Relaxed surfaces of AuPt3 (R3m)

Miller indices refer to the conventional cell with roughly a = 5.6 Å, c = 48.6 Å. A slab's termination, or an adsorbate's site, needn't be the most stable one. Unless it was free, the lattice is the bulk crystal's, which may come from another functional.

A (0001) slab with CO added as an adsorbate (Au21COPt63), relaxed in r2SCAN with the first 48 atoms held:
86
Lattice="0 9.7211 0 -8.4187 4.8605 0 0 0 28.0375" pbc="T T F"
Au -4.209 2.43 5.849
Au -1.403 2.43 5.849
Au -5.612 4.86 5.849
Au 0 4.86 5.849
Au -7.016 7.291 5.849
Au -4.209 7.291 5.849
Au -1.403 7.291 5.849
Au -2.806 9.721 5.849
Au -7.015 12.151 5.849
Au 0 0 5.859
Au -2.806 4.861 5.859
Au -5.612 9.721 5.859
Pt -2.806 1.62 8.258
Pt 0 1.622 8.26
Pt -7.014 4.05 8.26
Pt -4.211 4.05 8.26
Pt -1.402 4.05 8.26
Pt -5.612 6.481 8.258
Pt -2.806 6.482 8.26
Pt 0 6.481 8.258
Pt -7.017 8.91 8.26
Pt -4.208 8.91 8.26
Pt -1.404 8.91 8.26
Pt -5.612 11.343 8.26
Pt -1.405 0.811 10.533
Pt -5.612 3.24 10.532
Pt -2.806 3.239 10.533
Pt 0 3.24 10.532
Pt -7.014 5.671 10.533
Pt -4.211 5.671 10.533
Pt -1.402 5.671 10.533
Pt -5.612 8.099 10.533
Pt -2.806 8.101 10.532
Pt 0 8.099 10.533
Pt -7.017 10.532 10.533
Pt -4.208 10.532 10.533
Pt 0 0 12.789
Pt -4.208 2.429 12.786
Pt -1.405 2.429 12.786
Pt -5.612 4.863 12.786
Pt -2.806 4.861 12.789
Pt 0 4.863 12.786
Pt -7.014 7.29 12.786
Pt -4.211 7.29 12.786
Pt -1.401 7.29 12.786
Pt -5.612 9.721 12.789
Pt -2.806 9.723 12.786
Pt -7.017 12.15 12.786
Pt -2.79 1.611 15.049
Pt 0.001 1.618 15.045
Pt -4.205 4.039 15.021
Pt -7.016 4.051 15.045
Pt -1.395 4.059 15.021
Pt -5.627 6.471 15.049
Pt -2.817 6.482 15.021
Pt -7.022 8.92 15.021
Pt -4.213 8.899 15.021
Pt -1.401 8.911 15.045
Pt -5.6 11.343 15.021
Pt -8.418 11.359 15.049
Pt -5.606 3.237 17.302
Pt -2.794 3.224 17.288
Pt -4.226 5.668 17.288
Pt -1.393 5.686 17.288
Pt -8.417 8.105 17.302
Pt -5.621 8.085 17.288
Pt -2.809 8.097 17.302
Pt -7.021 10.547 17.288
Pt -4.189 10.528 17.288
Pt -1.38 0.797 17.364
Pt -7.035 5.657 17.364
Pt -8.417 12.985 17.364
Pt -2.803 4.858 19.508
Pt -5.609 9.719 19.508
Au -4.205 2.428 19.741
Au -1.414 2.461 19.734
Au -5.573 4.854 19.734
Au -6.997 7.322 19.734
Au -4.206 7.288 19.741
Au -1.421 7.26 19.734
Au -8.415 9.72 19.741
Au -2.838 9.715 19.734
Au -6.99 12.12 19.734
Pt -8.415 4.858 19.753
C -8.413 4.857 21.596
O -8.413 4.857 22.739

A (0001) slab with SH added as an adsorbate (Au21HPt63S), relaxed in r2SCAN with the first 48 atoms held:
86
Lattice="0 9.7211 0 -8.4187 4.8605 0 0 0 28.0375" pbc="T T F"
Au -4.209 2.43 5.849
Au -1.403 2.43 5.849
Au -5.612 4.86 5.849
Au 0 4.86 5.849
Au -7.016 7.291 5.849
Au -4.209 7.291 5.849
Au -1.403 7.291 5.849
Au -2.806 9.721 5.849
Au -7.015 12.151 5.849
Au 0 0 5.859
Au -2.806 4.861 5.859
Au -5.612 9.721 5.859
Pt -2.806 1.62 8.258
Pt 0 1.622 8.26
Pt -7.014 4.05 8.26
Pt -4.211 4.05 8.26
Pt -1.402 4.05 8.26
Pt -5.612 6.481 8.258
Pt -2.806 6.482 8.26
Pt 0 6.481 8.258
Pt -7.017 8.91 8.26
Pt -4.208 8.91 8.26
Pt -1.404 8.91 8.26
Pt -5.612 11.343 8.26
Pt -1.405 0.811 10.533
Pt -5.612 3.24 10.532
Pt -2.806 3.239 10.533
Pt 0 3.24 10.532
Pt -7.014 5.671 10.533
Pt -4.211 5.671 10.533
Pt -1.402 5.671 10.533
Pt -5.612 8.099 10.533
Pt -2.806 8.101 10.532
Pt 0 8.099 10.533
Pt -7.017 10.532 10.533
Pt -4.208 10.532 10.533
Pt 0 0 12.789
Pt -4.208 2.429 12.786
Pt -1.405 2.429 12.786
Pt -5.612 4.863 12.786
Pt -2.806 4.861 12.789
Pt 0 4.863 12.786
Pt -7.014 7.29 12.786
Pt -4.211 7.29 12.786
Pt -1.401 7.29 12.786
Pt -5.612 9.721 12.789
Pt -2.806 9.723 12.786
Pt -7.017 12.15 12.786
Pt -2.799 1.623 15.041
Pt -4.211 4.04 15.021
Pt -1.397 4.067 15.038
Pt -8.417 6.482 15.037
Pt -2.815 6.473 15.034
Pt -7.02 8.907 15.019
Pt -4.213 8.892 15.019
Pt -1.415 8.911 15.031
Pt -5.615 11.337 15.016
Pt -7.025 13.771 15.034
Pt -5.625 6.459 15.057
Pt -0.014 6.49 15.058
Pt -2.797 3.225 17.293
Pt -0.004 3.229 17.303
Pt -4.228 5.651 17.304
Pt -5.626 8.057 17.288
Pt -2.811 8.072 17.304
Pt -0.018 8.096 17.329
Pt -7.027 10.513 17.28
Pt -4.212 10.522 17.268
Pt -1.399 10.52 17.312
Pt -5.609 12.953 17.282
Pt -7.051 5.638 17.366
Pt -1.392 5.695 17.357
Pt -2.8 4.798 19.529
Pt -5.605 9.658 19.503
Pt -8.36 4.826 19.649
Au -2.845 9.691 19.632
Au -6.953 12.074 19.647
Au -1.389 2.389 19.745
Au -4.206 7.241 19.73
Au -8.391 9.645 19.747
Au -4.187 12.113 19.748
Au -5.568 4.808 19.766
Au -6.992 7.255 19.771
Au -1.415 7.167 19.89
S -0.532 8.712 21.654
H -1.678 9.349 21.995

A (0001) slab with SH added as an adsorbate (Au21HPt63S), relaxed in r2SCAN with the first 48 atoms held:
86
Lattice="0 9.7211 0 -8.4187 4.8605 0 0 0 28.0375" pbc="T T F"
Au -4.209 2.43 5.849
Au -1.403 2.43 5.849
Au -5.612 4.86 5.849
Au 0 4.86 5.849
Au -7.016 7.291 5.849
Au -4.209 7.291 5.849
Au -1.403 7.291 5.849
Au -2.806 9.721 5.849
Au -7.015 12.151 5.849
Au 0 0 5.859
Au -2.806 4.861 5.859
Au -5.612 9.721 5.859
Pt -2.806 1.62 8.258
Pt 0 1.622 8.26
Pt -7.014 4.05 8.26
Pt -4.211 4.05 8.26
Pt -1.402 4.05 8.26
Pt -5.612 6.481 8.258
Pt -2.806 6.482 8.26
Pt 0 6.481 8.258
Pt -7.017 8.91 8.26
Pt -4.208 8.91 8.26
Pt -1.404 8.91 8.26
Pt -5.612 11.343 8.26
Pt -1.405 0.811 10.533
Pt -5.612 3.24 10.532
Pt -2.806 3.239 10.533
Pt 0 3.24 10.532
Pt -7.014 5.671 10.533
Pt -4.211 5.671 10.533
Pt -1.402 5.671 10.533
Pt -5.612 8.099 10.533
Pt -2.806 8.101 10.532
Pt 0 8.099 10.533
Pt -7.017 10.532 10.533
Pt -4.208 10.532 10.533
Pt 0 0 12.789
Pt -4.208 2.429 12.786
Pt -1.405 2.429 12.786
Pt -5.612 4.863 12.786
Pt -2.806 4.861 12.789
Pt 0 4.863 12.786
Pt -7.014 7.29 12.786
Pt -4.211 7.29 12.786
Pt -1.401 7.29 12.786
Pt -5.612 9.721 12.789
Pt -2.806 9.723 12.786
Pt -7.017 12.15 12.786
Pt -2.8 1.616 15.042
Pt -4.206 4.044 15.023
Pt -7.016 4.051 15.035
Pt -1.393 4.057 15.025
Pt -8.418 6.481 15.034
Pt -2.809 6.48 15.025
Pt -7.017 8.914 15.025
Pt -4.21 8.899 15.025
Pt -1.403 8.91 15.034
Pt -5.605 11.342 15.023
Pt -5.621 6.471 15.056
Pt -8.414 11.353 15.056
Pt -1.391 0.803 17.322
Pt -5.607 3.237 17.298
Pt -2.795 3.227 17.291
Pt -7.026 5.66 17.341
Pt -4.21 5.667 17.298
Pt -1.383 5.677 17.3
Pt -8.408 8.097 17.305
Pt -5.608 8.081 17.3
Pt -2.797 8.093 17.305
Pt -7.013 10.533 17.298
Pt -4.192 10.529 17.291
Pt -8.415 12.976 17.341
Pt -2.782 4.849 19.522
Pt -5.591 9.706 19.522
Au -4.185 2.416 19.744
Au -1.388 2.436 19.721
Pt -8.387 4.842 19.668
Au -5.561 4.842 19.729
Au -4.188 7.279 19.749
Au -8.398 9.709 19.749
Au -2.804 9.705 19.721
Au -6.974 12.116 19.729
Au -6.986 7.301 19.755
Au -1.397 7.26 19.755
S -8.347 4.819 21.934
H -1.071 0.619 22.218
